Relaxed point defects in Y2MoO6 (C2/c)

Each is one defect in a periodic cell, named by the atoms that it adds and removes. Nearby atoms may have rearranged, and its site needn't be the most stable one. Unless it was free, the lattice is the bulk crystal's, which may come from another functional.

O in place of one Y atom (Mo8O49Y15, charge +2, atomic moments summing to 0.9 μB), loosely relaxed in r2SCAN:
72
Lattice="6.4942 5.5163 5.0859 -6.4942 5.5163 -5.0859 -3.3938 0 10.1535" pbc="T T T"
Y -4.364 4.116 -3.102
O -5.836 5.096 -1.965
O -3.207 6.019 -1.93
O -3.528 3.111 -1.147
O -1.595 7.94 -0.733
Y -5.21 6.581 -0.544
O -1.184 2.759 -0.439
O -1.407 5.235 0.067
Mo -2.598 3.908 0.299
O -4.131 4.911 0.634
O -6.868 5.705 0.641
Y -0.481 7.002 1.259
O -4.204 7.735 1.258
O -0.732 1.341 1.825
O -2.505 3.26 1.964
Y -5.972 4.177 1.975
Mo 1.88 3.996 2.075
O -1.984 8.577 2.067
O 0.398 4.935 2.374
O -2.172 5.988 2.647
O -0.243 2.125 2.824
Mo -3.479 7.167 2.844
O -4.911 6.144 3.245
O 0.536 7.842 3.17
O -7.695 5.286 3.42
O 2.191 3.109 3.607
Y -1.36 4.102 3.814
O -5.042 3.289 3.917
Y -1.194 9.751 3.862
O 2.308 5.973 4.306
O -3.138 8.011 4.417
Y -6.709 7.047 4.471
O 4.92 5.21 4.584
O -2.754 2.646 4.685
Mo 0.977 7.072 4.747
O -8.276 5.534 4.811
O -0.338 5.892 4.994
O -3.012 5.187 5.157
Mo -4.322 4.005 5.44
Y 3.388 4.117 5.498
O -0.592 8.459 5.55
O -0.126 3.179 5.635
O -5.727 5.024 5.828
Y -2.17 1.288 6.33
Y -2.068 7.017 6.349
O 1.644 7.715 6.332
O -5.879 7.846 6.418
O 1.663 4.977 6.901
O -4.015 3.097 6.975
O -3.581 8.397 7.139
Mo 0.162 4.007 7.22
O 4.692 6.128 7.303
O -1.112 5.194 7.532
O -3.812 5.863 7.702
Mo -5.169 7.009 7.88
O -1.376 2.645 7.985
Y 2.651 6.928 8.265
O -1.026 7.936 8.313
O 0.94 3.32 8.75
Y -2.957 4.016 8.91
Y -3.257 9.693 8.902
O 0.727 6.116 9.475
O 3.486 5.373 9.624
Mo -0.749 7.065 9.859
O -2.02 5.825 10.137
O -2.391 8.405 10.595
O -1.805 3.049 10.748
Y 1.942 4.27 10.701
O -0.035 7.787 11.373
O -0.088 4.994 11.987
O 2.641 5.709 12.285
Y 0.997 6.805 13.365

O in place of one Y atom (Mo8O49Y15, charge -2, atomic moments summing to 0.9 μB), loosely relaxed in r2SCAN:
72
Lattice="6.4942 5.5163 5.0859 -6.4942 5.5163 -5.0859 -3.3938 0 10.1535" pbc="T T T"
Y -4.41 4.148 -3.191
O -5.909 5.366 -2.125
O -3.222 6.161 -1.848
O -3.179 3.376 -1.308
O -1.581 8.198 -0.927
Y -5.178 6.788 -0.596
O -0.997 2.585 -0.425
O -1.354 5.148 0.073
Mo -2.612 3.983 0.308
O -6.807 5.701 0.41
O -4.137 4.902 0.673
Y -0.452 1.192 1.27
O -3.903 7.764 1.336
O -1.2 8.776 1.6
O -2.325 2.997 1.831
Y -6.127 4.148 1.953
Mo 1.753 3.963 2.24
O 0.494 5.124 2.474
O -1.568 7.93 2.575
O -2.421 5.568 2.654
O -7.74 5.252 2.927
Mo -3.574 6.854 2.865
O 0.168 2.551 2.972
O -5.146 6.051 3.167
O 0.88 8.124 3.365
Y -1.26 3.971 3.79
O -5.011 3.272 3.855
O 2.341 3.302 3.854
Y -1.146 9.901 3.853
O 2.419 6.115 4.386
O -3.266 7.789 4.357
Y -7.011 6.784 4.477
O -2.73 2.563 4.67
O 5.103 5.385 4.671
Mo 0.937 7.084 4.766
O -0.403 5.873 4.913
O -3.105 5.136 5.172
Mo -4.371 3.925 5.423
O -8.579 5.683 5.469
O -0.666 8.42 5.472
Y 3.485 4.304 5.553
O -0.104 2.996 5.768
O -5.814 4.917 5.806
Y -2.109 6.976 6.32
O -5.833 7.737 6.296
O 1.62 7.727 6.329
Y -2.125 1.158 6.362
O 1.531 4.925 6.88
O -4.022 3.077 6.975
O -3.52 8.455 7.082
O 4.265 5.622 7.238
Mo 0.095 3.934 7.298
O -1.238 5.084 7.451
O -3.825 5.9 7.731
Mo -5.161 7.102 7.87
O -1.513 2.566 8.046
O -0.886 7.764 8.115
Y 2.672 6.767 8.262
O 0.784 3.253 8.825
Y -2.97 4.046 8.924
Y -3.067 9.824 8.858
O 0.798 6.113 9.491
O 3.49 5.256 9.77
Mo -0.788 7.087 9.822
O -1.884 5.748 10.03
O -2.046 8.458 10.311
Y 1.809 4.263 10.738
O -1.901 3.044 10.839
O 0.009 7.721 11.401
O -0.123 4.868 12.074
O 2.561 5.726 12.278
Y 0.993 6.859 13.274

O in place of one Mo atom (Mo7O49Y16, charge +2, atomic moments summing to 1.7 μB), loosely relaxed in r2SCAN:
72
Lattice="6.4942 5.5163 5.0859 -6.4942 5.5163 -5.0859 -3.3938 0 10.1535" pbc="T T T"
Y -4.349 4.217 -3.162
O -5.957 5.177 -2.066
O -3.273 6.093 -1.854
O -2.672 8.61 -1.244
O -2.99 3.229 -1.103
O -1.431 8.002 -0.668
Y -5.321 6.737 -0.516
O -0.533 2.577 -0.354
O -1.296 5.172 0.064
Mo -2.678 4.109 0.42
O -6.913 5.678 0.443
O -4.177 4.983 0.731
Y -0.346 6.991 1.345
O -4.1 7.791 1.269
Y -0.356 1.062 1.505
O -2.243 3.066 1.792
Y -6.165 4.175 1.955
O -1.821 8.393 2.149
O 1.862 4.343 2.165
O 0.784 5.102 2.438
O -2.159 5.79 2.532
Mo -3.45 7.032 2.794
O -7.791 5.3 2.911
O -4.938 6.09 3.147
O 0.154 2.435 3.167
O 0.854 7.884 3.253
O -5.069 3.246 3.842
Y -1.187 3.932 3.813
Y -1.334 9.814 3.888
Y -6.946 6.732 4.338
O -3.212 7.924 4.341
O 2.4 5.98 4.491
O -2.766 2.611 4.661
O 5.126 5.428 4.792
Mo 0.959 7.018 4.819
O -0.368 5.834 4.935
O -3.056 5.182 5.109
Mo -4.338 3.974 5.35
O -8.479 5.709 5.515
O -0.644 8.369 5.497
O -5.79 4.969 5.72
O -0.127 3.069 5.793
Y 3.536 4.333 5.864
O -6.038 7.764 6.211
Y -2.194 7.039 6.307
O 1.675 7.793 6.305
Y -2.232 1.182 6.363
O -4.084 3.133 6.932
O 1.528 4.996 6.966
O -3.729 8.47 7.134
Mo 0.077 3.986 7.308
O 4.264 5.707 7.361
O -1.225 5.231 7.474
O -3.982 5.977 7.581
Mo -5.351 7.139 7.73
O -1.527 2.673 8.021
Y 2.634 6.803 8.286
O -1.09 7.984 8.275
Y -2.951 4.269 8.63
O 0.775 3.251 8.802
Y -3.067 9.852 8.909
O 0.634 6.084 9.475
O 3.357 5.306 9.823
Mo -0.794 7.115 9.834
O -2.091 5.91 10.032
O -2.772 2.867 10.464
O -2.374 8.441 10.584
Y 1.731 4.247 10.727
O -0.077 7.787 11.379
O -0.412 5.054 12.024
O 2.416 5.712 12.312
Y 0.833 6.678 13.327

O in place of one Mo atom (Mo7O49Y16, charge -2), loosely relaxed in r2SCAN:
72
Lattice="6.4942 5.5163 5.0859 -6.4942 5.5163 -5.0859 -3.3938 0 10.1535" pbc="T T T"
Y -4.325 4.236 -3.143
O -5.948 5.304 -2.176
O -3.217 5.95 -1.877
O -3.208 3.232 -1.269
Y -5.186 6.835 -0.715
O -1.381 7.916 -0.525
O -0.92 2.595 -0.395
O -1.329 5.12 0.198
Mo -2.657 3.943 0.304
O -6.791 5.795 0.359
O -4.14 4.868 0.638
O -4.16 7.779 1.209
Y -0.394 1.217 1.334
Y -0.389 6.992 1.388
O -2.451 2.998 1.818
Y -6.152 4.19 1.843
O 2.17 4.001 1.895
O -1.921 8.41 2.193
O -2.329 5.822 2.59
Mo -3.535 7.098 2.798
O -7.701 5.33 2.895
O 0.347 5.595 2.933
O 0.047 2.516 3.104
O -5.011 6.135 3.125
O 0.662 8.114 3.345
O 3.087 2.98 3.548
O -4.995 3.274 3.698
Y -1.16 4.111 3.807
Y -1.256 9.875 3.82
O 2.569 5.94 4.319
Y -6.909 6.787 4.394
O -3.335 7.925 4.396
Mo 0.962 6.752 4.49
O -2.791 2.639 4.642
O 5.226 5.317 4.682
O -3.102 5.204 5.161
O -0.476 5.887 5.245
Mo -4.303 3.912 5.302
O -8.476 5.783 5.484
Y 3.637 4.17 5.615
O -5.83 4.806 5.637
O -1.054 8.658 5.663
O -0.262 3.13 5.823
O 1.449 7.6 6.063
O -5.777 7.629 6.231
Y -2.114 1.219 6.321
Y -2.222 7.041 6.408
O -4.081 3.107 6.923
O 1.56 4.936 6.909
O 4.286 5.692 7.16
Mo 0.053 4.063 7.314
O -3.714 8.492 7.258
O -1.274 5.224 7.651
O -3.988 5.965 7.808
Mo -5.349 7.212 7.959
O -1.581 2.632 8.095
Y 2.682 6.821 8.12
O -1.111 7.966 8.372
O 0.755 3.295 8.79
Y -3.043 4.13 8.848
Y -2.932 9.807 8.906
O 0.683 6.116 9.411
O 3.422 5.379 9.685
Mo -0.789 7.033 9.887
O -2.102 5.863 10.156
O -2.306 8.443 10.649
Y 1.917 4.182 10.681
O -1.625 3.254 11
O -0.065 7.654 11.435
O -0.166 4.787 11.731
O 2.566 5.713 12.226
Y 1.095 6.805 13.347

O in place of one Mo atom (Mo7O49Y16, charge -4), loosely relaxed in r2SCAN:
72
Lattice="6.4942 5.5163 5.0859 -6.4942 5.5163 -5.0859 -3.3938 0 10.1535" pbc="T T T"
Y -4.278 4.288 -3.101
O -5.951 5.301 -2.16
O -3.232 5.934 -1.808
O -3.422 8.398 -1.388
O -3.232 3.217 -1.27
Y -5.178 6.859 -0.736
O -1.208 7.98 -0.475
O -0.968 2.586 -0.401
Mo -2.67 3.915 0.309
O -1.363 5.112 0.252
O -6.783 5.786 0.376
O -4.16 4.808 0.685
O -4.149 7.717 1.242
Y -0.41 1.202 1.322
Y -0.365 7.017 1.4
O -2.458 2.957 1.817
Y -6.183 4.191 1.887
O -1.93 8.386 2.241
O -2.381 5.786 2.656
O -7.723 5.32 2.932
Mo -3.57 7.074 2.856
O 0.298 5.609 3.005
O 0.037 2.514 3.056
O -5.06 6.139 3.187
O 0.637 8.109 3.431
O -4.931 3.336 3.674
Y -1.163 4.093 3.826
Y -1.243 9.852 3.85
O 2.577 5.918 4.309
Y -6.971 6.895 4.427
Mo 0.952 6.706 4.518
O -3.349 7.892 4.455
O -2.777 2.613 4.657
O 5.237 5.303 4.677
O -3.092 5.191 5.225
Mo -4.309 3.914 5.321
O -0.486 5.844 5.328
O -8.478 5.782 5.513
Y 3.689 4.084 5.601
O -0.169 3.147 5.734
O -5.82 4.814 5.664
O -1.097 8.661 5.727
O 1.433 7.562 6.087
Y -2.131 1.172 6.321
O -5.806 7.651 6.288
Y -2.255 7.034 6.511
O -4.079 3.091 6.928
O 1.596 4.916 6.866
O 4.311 5.662 7.17
Mo 0.065 4.063 7.259
O -3.737 8.526 7.286
O -1.261 5.207 7.693
O -1.533 2.63 7.929
O -4.038 6.002 7.871
Mo -5.419 7.315 8.048
Y 2.698 6.809 8.108
O -1.125 7.92 8.464
O 0.817 3.283 8.706
Y -3.029 4.143 8.86
Y -2.903 9.726 8.99
O 0.759 6.205 9.277
O 3.419 5.342 9.68
Mo -0.747 6.927 9.974
O -2.248 5.964 10.119
O -1.551 3.339 10.381
Y 1.875 4.185 10.703
O -2.245 8.458 10.78
O -0.187 5.052 11.308
O 0.017 7.679 11.429
O -1.255 4.095 11.588
O 2.554 5.718 12.219
Y 1.091 6.791 13.339

O in place of one Mo atom (Mo7O49Y16, charge +1, atomic moments summing to 0.9 μB), loosely relaxed in r2SCAN:
72
Lattice="6.4942 5.5163 5.0859 -6.4942 5.5163 -5.0859 -3.3938 0 10.1535" pbc="T T T"
Y -4.352 4.197 -3.156
O -5.947 5.191 -2.079
O -3.276 6.103 -1.883
O -2.674 8.609 -1.254
O -3.156 3.259 -1.166
O -1.429 8.011 -0.672
Y -5.275 6.725 -0.523
O -0.903 2.691 -0.407
O -1.358 5.246 0.067
O 0.391 2.924 0.306
Mo -2.63 4.05 0.378
O -6.884 5.684 0.438
O -4.125 4.944 0.734
Y -0.358 6.974 1.346
O -4.08 7.774 1.267
Y -0.331 1.117 1.452
O -2.288 3.09 1.849
Y -6.136 4.181 1.941
O 1.852 4.333 2.145
O -1.82 8.413 2.145
O 0.784 5.113 2.473
O -2.128 5.825 2.601
Mo -3.444 7.032 2.811
O -7.773 5.291 2.906
O 0.182 2.427 3.184
O -4.938 6.098 3.161
O 0.792 7.873 3.247
O -5.037 3.257 3.829
Y -1.16 3.928 3.803
Y -1.297 9.815 3.88
Y -6.983 6.746 4.345
O -3.217 7.941 4.35
O 2.433 6.009 4.482
O -2.739 2.61 4.667
O 5.152 5.4 4.791
Mo 0.97 7.012 4.81
O -0.344 5.824 4.963
O -3.041 5.185 5.125
Mo -4.325 3.977 5.348
O -8.476 5.676 5.509
O -0.646 8.375 5.503
O -5.783 4.955 5.719
O -0.104 3.08 5.792
Y 3.545 4.33 5.855
O -6.002 7.755 6.195
Y -2.176 7.035 6.316
O 1.653 7.768 6.317
Y -2.214 1.171 6.356
O -4.081 3.112 6.916
O 1.544 4.985 6.98
O -3.706 8.461 7.135
Mo 0.075 3.991 7.313
O 4.289 5.72 7.341
O -1.223 5.228 7.491
O -3.975 5.964 7.606
Mo -5.336 7.127 7.728
O -1.515 2.655 7.989
Y 2.661 6.818 8.276
O -1.074 7.972 8.286
Y -2.969 4.194 8.682
O 0.763 3.258 8.817
Y -3.048 9.836 8.906
O 0.652 6.079 9.481
O 3.383 5.305 9.806
Mo -0.789 7.089 9.839
O -2.082 5.882 10.043
O -2.376 8.416 10.582
Y 1.763 4.245 10.727
O -0.071 7.765 11.377
O -0.413 5.039 12.045
O 2.435 5.707 12.306
Y 0.922 6.744 13.371

O in place of one Mo atom (Mo7O49Y16, charge -3, atomic moments summing to 0.9 μB), loosely relaxed in r2SCAN:
72
Lattice="6.4942 5.5163 5.0859 -6.4942 5.5163 -5.0859 -3.3938 0 10.1535" pbc="T T T"
Y -4.285 4.27 -3.115
O -5.947 5.304 -2.176
O -3.198 5.913 -1.813
O -3.431 8.379 -1.402
O -3.225 3.214 -1.255
Y -5.165 6.849 -0.738
O -1.199 7.967 -0.498
O -0.94 2.599 -0.413
O -1.318 5.115 0.238
Mo -2.657 3.944 0.305
O -6.791 5.794 0.359
O -4.145 4.854 0.66
O -4.168 7.753 1.247
Y -0.4 1.216 1.319
Y -0.351 7.019 1.387
O 2.099 4.017 1.69
O -2.457 2.983 1.809
Y -6.174 4.186 1.849
O -1.915 8.386 2.212
O -2.343 5.8 2.61
Mo -3.547 7.075 2.825
O -7.709 5.341 2.905
O 0.342 5.6 2.947
O 0.041 2.516 3.072
O -5.028 6.123 3.158
O 0.663 8.112 3.369
O -4.989 3.277 3.692
Y -1.153 4.106 3.804
Y -1.251 9.871 3.822
O 2.574 5.921 4.33
Y -6.93 6.83 4.415
O -3.345 7.913 4.418
Mo 0.959 6.729 4.494
O -2.787 2.635 4.635
O 5.234 5.319 4.675
O -3.099 5.198 5.17
Mo -4.306 3.911 5.303
O -0.485 5.881 5.26
O -8.475 5.793 5.496
Y 3.685 4.089 5.581
O -5.829 4.81 5.628
O -1.086 8.662 5.679
O -0.236 3.135 5.791
O 1.435 7.584 6.073
Y -2.121 1.21 6.318
O -5.792 7.629 6.271
Y -2.266 7.035 6.442
O -4.075 3.109 6.918
O 1.558 4.919 6.909
O 4.295 5.674 7.155
Mo 0.043 4.057 7.3
O -3.729 8.52 7.259
O -1.276 5.225 7.648
O -4.014 5.986 7.851
O -1.574 2.639 8.038
Mo -5.407 7.295 8.042
Y 2.685 6.805 8.102
O -1.121 7.994 8.376
O 0.754 3.297 8.783
Y -3.051 4.162 8.845
Y -2.924 9.782 8.932
O 0.687 6.147 9.377
O 3.418 5.368 9.674
Mo -0.771 7.06 9.895
O -2.104 5.917 10.139
O -1.664 3.303 10.732
Y 1.903 4.173 10.682
O -2.224 8.474 10.691
O -0.015 7.649 11.441
O -0.186 4.78 11.651
O 2.553 5.719 12.211
Y 1.094 6.8 13.348

Y in place of one O atom (Mo8O47Y17, charge +3), loosely relaxed in r2SCAN:
72
Lattice="6.4942 5.5163 5.0859 -6.4942 5.5163 -5.0859 -3.3938 0 10.1535" pbc="T T T"
Y -4.23 4.066 -3.196
O -3.237 6.151 -1.785
O -3.282 3.316 -1.276
O -1.518 7.958 -0.612
O -1.033 2.651 -0.441
Y -5.34 6.84 -0.119
O -1.399 5.233 0.055
Mo -2.642 4.004 0.284
O -6.889 5.514 0.365
O -4.139 4.915 0.697
Y -0.873 1.219 1.177
Y -0.432 7.063 1.319
O -4.304 7.866 1.474
O -2.307 3.047 1.814
Y -6.107 4.091 1.999
Y 1.938 2.002 2.14
O -2.022 8.336 2.154
Mo 1.886 4.768 2.32
O 0.112 5.138 2.39
O -2.319 5.789 2.634
Mo -3.481 7.044 2.935
O -0.012 1.91 3.147
O -7.663 5.196 3.063
O -4.97 6.036 3.177
O 0.558 8.256 3.204
O -5.059 3.175 3.842
O 2.195 3.487 3.819
Y -1.243 3.88 3.81
O 2.156 6.154 3.865
Y -1.497 9.66 3.92
Y -6.795 6.688 4.364
O -3.148 7.873 4.518
O -2.794 2.506 4.637
O 5.001 5.332 4.661
Mo 0.843 7.148 4.723
O -0.399 5.861 4.936
O -3.02 5.049 5.147
Mo -4.308 3.845 5.39
O -0.657 8.335 5.568
Y 3.439 4.14 5.661
O -0.262 2.979 5.783
O -5.74 4.901 5.767
O -8.583 5.853 5.871
O 1.762 7.675 6.167
Y -2.137 1.163 6.358
Y -2.072 6.832 6.365
O -5.823 7.639 6.433
O 1.481 4.926 6.859
O -3.965 3.01 6.952
Mo 0.13 3.872 7.346
O 4.197 5.528 7.279
O -3.621 8.317 7.294
O -1.166 5.063 7.617
O -3.768 5.768 7.775
Mo -4.995 7.017 8.003
O -1.435 2.493 8.093
Y 2.62 6.711 8.258
O -1.05 7.837 8.256
O 0.866 3.197 8.865
Y -3.043 9.825 8.922
Y -2.83 3.984 9.017
O 0.684 6.022 9.419
O 3.351 5.251 9.8
Mo -0.696 7.068 9.832
O -1.991 5.934 10.314
O -2.295 8.476 10.58
Y 1.808 4.172 10.825
O -1.748 3.494 10.869
O 0.107 7.88 11.266
O 0.166 5.189 11.949
O 2.699 5.651 12.361
Y 1.104 6.873 13.194

Y in place of one O atom (Mo8O47Y17, charge +5), loosely relaxed in r2SCAN:
72
Lattice="6.4942 5.5163 5.0859 -6.4942 5.5163 -5.0859 -3.3938 0 10.1535" pbc="T T T"
Y -4.19 4.03 -3.206
O -3.276 6.204 -1.773
O -3.214 3.337 -1.285
O -1.547 7.988 -0.634
O -0.984 2.663 -0.385
Y -5.34 6.763 -0.107
O -1.363 5.231 0.091
Mo -2.615 4.004 0.298
O -6.911 5.474 0.354
O -4.134 4.867 0.683
Y -0.922 1.208 1.215
Y -0.44 7.094 1.243
O -4.194 7.828 1.375
O -2.326 3.028 1.838
Y 1.91 1.806 2.019
Y -6.112 4.044 1.969
O -1.971 8.349 2.158
Mo 1.914 4.748 2.458
O 0.271 5.432 2.582
O -2.249 5.771 2.615
Mo -3.429 7.027 2.877
O -7.656 5.196 3.019
O 0.053 1.935 3.141
O -4.93 6.009 3.052
O 0.624 8.215 3.239
O 2.26 3.475 3.672
Y -1.316 3.856 3.842
O -5.071 3.16 3.85
Y -1.529 9.657 3.942
O 2.298 6.13 4.02
Y -6.675 6.627 4.281
O -3.163 7.84 4.477
O -2.805 2.494 4.664
O 5.012 5.338 4.686
Mo 0.82 7.108 4.706
O -0.371 5.809 5.013
O -3.047 5.034 5.122
Mo -4.333 3.831 5.398
O -0.666 8.282 5.518
Y 3.459 4.169 5.71
O -0.258 2.929 5.82
O -5.746 4.929 5.752
O -8.617 5.783 5.794
O 1.697 7.637 6.161
Y -2.104 6.82 6.347
Y -2.139 1.15 6.392
O -5.896 7.713 6.407
O 1.477 4.896 6.864
O -3.961 3.046 6.988
O 4.165 5.518 7.309
O -3.658 8.327 7.273
Mo 0.105 3.875 7.352
O -1.212 5.053 7.588
O -3.855 5.782 7.75
Mo -5.008 7.087 7.97
O -1.454 2.503 8.191
O -1.035 7.85 8.207
Y 2.581 6.697 8.279
O 0.88 3.178 8.84
Y -3.032 9.863 8.941
Y -2.868 4.021 8.973
O 0.651 5.978 9.416
O 3.333 5.256 9.82
Mo -0.707 7.081 9.785
O -2.039 5.959 10.149
O -2.271 8.459 10.572
Y 1.772 4.221 10.814
O -1.88 3.677 11.186
O 0.139 7.885 11.228
O 0.059 5.335 11.959
O 2.661 5.647 12.364
Y 1.145 6.924 13.241

Y in place of one O atom (Mo8O47Y17, charge +4, atomic moments summing to 0.9 μB), loosely relaxed in r2SCAN:
72
Lattice="6.4942 5.5163 5.0859 -6.4942 5.5163 -5.0859 -3.3938 0 10.1535" pbc="T T T"
Y -4.21 4.032 -3.198
O -3.237 6.146 -1.781
O -3.264 3.315 -1.27
O -1.54 7.966 -0.623
O -1.017 2.658 -0.427
Y -5.35 6.81 -0.09
O -1.381 5.23 0.07
Mo -2.633 4.007 0.291
O -6.902 5.497 0.368
O -4.139 4.898 0.693
Y -0.9 1.22 1.182
Y -0.456 7.074 1.289
O -4.275 7.868 1.444
O -2.318 3.046 1.826
Y -6.109 4.072 2
Y 1.934 1.887 2.105
O -2.013 8.349 2.154
Mo 1.889 4.741 2.316
O 0.161 5.239 2.46
O -2.294 5.797 2.622
Mo -3.465 7.05 2.918
O -7.661 5.194 3.056
O -4.952 6.027 3.127
O 0.017 1.9 3.15
O 0.566 8.263 3.227
O 2.226 3.501 3.72
O -5.058 3.169 3.848
Y -1.269 3.877 3.82
O 2.215 6.181 3.922
Y -1.516 9.668 3.932
Y -6.742 6.665 4.33
O -3.157 7.863 4.511
O -2.795 2.507 4.646
O 5.002 5.337 4.67
Mo 0.845 7.146 4.707
O -0.357 5.851 4.965
O -3.014 5.05 5.136
Mo -4.303 3.845 5.391
O -0.654 8.317 5.549
Y 3.438 4.157 5.671
O -0.265 2.972 5.793
O -5.733 4.906 5.762
O -8.599 5.819 5.845
O 1.73 7.662 6.167
Y -2.143 1.165 6.377
Y -2.081 6.832 6.363
O -5.844 7.657 6.418
O 1.482 4.924 6.859
O -3.956 3.021 6.962
Mo 0.127 3.878 7.346
O 4.188 5.524 7.287
O -3.637 8.313 7.291
O -1.178 5.061 7.603
O -3.798 5.771 7.769
Mo -4.996 7.041 7.988
O -1.439 2.495 8.132
Y 2.608 6.71 8.267
O -1.052 7.844 8.251
O 0.874 3.195 8.856
Y -3.038 9.837 8.936
Y -2.838 3.994 9.006
O 0.669 6.005 9.408
O 3.342 5.263 9.811
Mo -0.697 7.063 9.821
O -2.008 5.933 10.269
O -2.3 8.464 10.59
Y 1.798 4.186 10.822
O -1.805 3.519 10.976
O 0.113 7.873 11.254
O 0.127 5.253 11.929
O 2.687 5.642 12.369
Y 1.117 6.895 13.211

Y in place of one O atom (Mo8O47Y17, charge +2, atomic moments summing to 0.9 μB), loosely relaxed in r2SCAN:
72
Lattice="6.4942 5.5163 5.0859 -6.4942 5.5163 -5.0859 -3.3938 0 10.1535" pbc="T T T"
Y -4.208 4.111 -3.166
O -3.4 6.109 -1.71
O -3.286 3.292 -1.257
O -1.591 8.012 -0.577
O -1.021 2.664 -0.461
Y -5.277 6.801 -0.14
O -1.398 5.252 0.031
Mo -2.643 4.025 0.276
O -6.871 5.506 0.36
O -4.153 4.875 0.752
Y -0.856 1.242 1.17
Y -0.458 7.105 1.279
O -4.321 7.857 1.483
O -2.287 3.065 1.8
Y -6.111 4.088 2.018
Y 1.976 2.039 2.155
O -2.044 8.338 2.183
Mo 1.863 4.799 2.29
O 0.087 5.167 2.359
O -2.337 5.79 2.626
Mo -3.491 7.044 2.948
O -0.006 1.906 3.149
O -7.67 5.189 3.074
O -4.974 6.029 3.195
O 0.535 8.305 3.216
O -5.042 3.156 3.84
O 2.134 3.544 3.828
Y -1.213 3.864 3.802
O 2.144 6.2 3.834
Y -1.495 9.656 3.93
Y -6.796 6.7 4.382
O -3.151 7.852 4.538
O -2.779 2.491 4.628
O 4.992 5.366 4.66
Mo 0.837 7.164 4.717
O -0.392 5.866 4.918
O -3.001 5.033 5.131
Mo -4.293 3.839 5.384
Y 3.46 4.111 5.632
O -0.664 8.334 5.586
O -5.735 4.882 5.745
O -0.25 2.972 5.772
O -8.584 5.881 5.881
O 1.754 7.659 6.174
Y -2.123 1.149 6.361
Y -2.086 6.829 6.383
O -5.829 7.618 6.396
O -3.946 2.99 6.936
O 1.5 4.923 6.859
Mo 0.151 3.858 7.328
O 4.224 5.524 7.277
O -3.58 8.318 7.314
O -1.143 5.053 7.597
O -3.787 5.691 7.717
Mo -4.978 6.972 8.001
O -1.423 2.487 8.082
Y 2.626 6.685 8.258
O -1.03 7.833 8.267
O 0.881 3.193 8.857
Y -3.07 9.81 8.931
Y -2.819 3.986 8.996
O 0.687 6.023 9.433
O 3.35 5.236 9.807
Mo -0.682 7.079 9.849
O -1.995 5.953 10.307
O -2.281 8.501 10.597
O -1.753 3.507 10.844
Y 1.81 4.131 10.85
O 0.113 7.893 11.282
O 0.165 5.188 11.944
O 2.701 5.648 12.364
Y 1.103 6.879 13.192

Y in place of one Mo atom (Mo7O48Y17, charge -3), loosely relaxed in r2SCAN:
72
Lattice="6.4942 5.5163 5.0859 -6.4942 5.5163 -5.0859 -3.3938 0 10.1535" pbc="T T T"
Y -4.291 4.251 -3.136
O -5.929 5.304 -2.16
O -3.224 5.997 -1.865
O -3.346 3.185 -1.304
Y -5.145 6.831 -0.684
O -1.307 7.943 -0.512
O -1.153 2.575 -0.416
O -1.363 5.098 0.15
Mo -2.643 3.866 0.262
O -6.767 5.785 0.364
O -4.127 4.828 0.625
Y -0.324 1.215 1.23
O -4.169 7.756 1.29
Y -0.413 6.934 1.397
O -2.447 3.033 1.858
Y -6.11 4.255 1.873
Y 1.887 4.012 2.115
O -1.906 8.402 2.213
O -2.33 5.817 2.64
O 0.348 5.422 2.84
O -7.647 5.304 2.949
Mo -3.544 7.089 2.872
O 0.178 2.597 3.005
O -5.031 6.169 3.205
O 0.576 7.998 3.405
O 2.924 2.998 3.748
O -4.963 3.352 3.713
Y -1.248 4.067 3.814
Y -1.24 9.859 3.835
O 2.494 5.85 4.265
Y -7.025 6.9 4.485
O -3.313 7.925 4.452
O -2.773 2.599 4.65
O 5.215 5.29 4.647
Mo 0.961 6.756 4.611
O -3.102 5.159 5.2
O -0.52 5.9 5.18
Mo -4.381 3.935 5.359
O -8.49 5.611 5.469
Y 3.659 4.132 5.64
O -0.177 3.153 5.717
O -5.771 5.007 5.707
O -0.974 8.626 5.719
O 1.534 7.588 6.098
Y -2.067 1.203 6.302
Y -2.24 7.052 6.445
O -6.004 7.918 6.422
O 1.561 4.923 6.842
O -4.026 3.126 6.962
O 4.339 5.714 7.178
O -3.732 8.509 7.246
Mo 0.062 4.022 7.285
O -1.271 5.178 7.601
O -4.03 6.023 7.8
O -1.453 2.618 7.913
Mo -5.334 7.274 8.036
Y 2.744 6.82 8.143
O -1.19 7.809 8.484
O 0.768 3.345 8.817
Y -2.975 3.987 8.904
Y -2.893 9.755 8.938
O 0.742 6.158 9.244
O 3.439 5.36 9.701
Mo -0.703 6.925 9.992
O -2.083 5.734 10.249
O -2.037 2.861 10.53
Y 1.835 4.335 10.77
O -2.256 8.301 10.808
O 0.206 7.964 11.184
O 0.082 5.4 11.673
O 2.732 5.729 12.32
Y 1.05 6.744 13.208
